Relaxed crystal structures

MgSb2Te4 (R-3m), relaxed in HSE06+D3:
{"group": "R-3m", "cell": {"a": 4.21, "c": 39.526}, "sites": [["Mg", "3a", 0, 0, 0], ["Sb", "6c", 0, 0, 0.4241], ["Te", "6c", 0, 0, 0.1327], ["Te", "6c", 0, 0, 0.2927]]}
